Relaxed surfaces of RuTa3Ni4Te4 (P2/m)

Miller indices refer to the conventional cell with roughly a = 6.5 Å, b = 3.5 Å, c = 20.6 Å, beta = 96.8°. A slab's termination, or an adsorbate's site, needn't be the most stable one. Unless it was free, the lattice is the bulk crystal's, which may come from another functional.

A (001) slab (8 Ni, 2 Ru, 6 Ta and 8 Te atoms), relaxed in r2SCAN+rVV10 with the first 8 atoms held:
24
Lattice="3.5289 0 0 0 6.3542 0 0 0 31.9816" pbc="T T F"
Ta 0 1.589 12.729
Ta 0 4.765 13.444
Ni 1.764 0.327 14.197
Ni 1.764 2.843 14.209
Te 0 1.575 15.589
Te 1.764 4.769 15.737
Te 0 3.575 19.071
Te 1.764 0.408 19.332
Te 1.764 1.588 7.439
Te 0 4.765 7.605
Ni 1.764 3.501 8.988
Ni 1.764 6.029 8.985
Ta 0 1.588 9.734
Ta 0 4.765 10.456
Ru 1.764 0 11.592
Ru 1.764 3.178 11.596
Ni 0 1.645 20.665
Ni 0 5.513 20.655
Ta 1.764 3.577 21.348
Ta 1.764 0.401 22.262
Ni 0 2.334 22.944
Ni 0 4.825 22.938
Te 1.764 3.581 24.27
Te 0 0.402 24.54
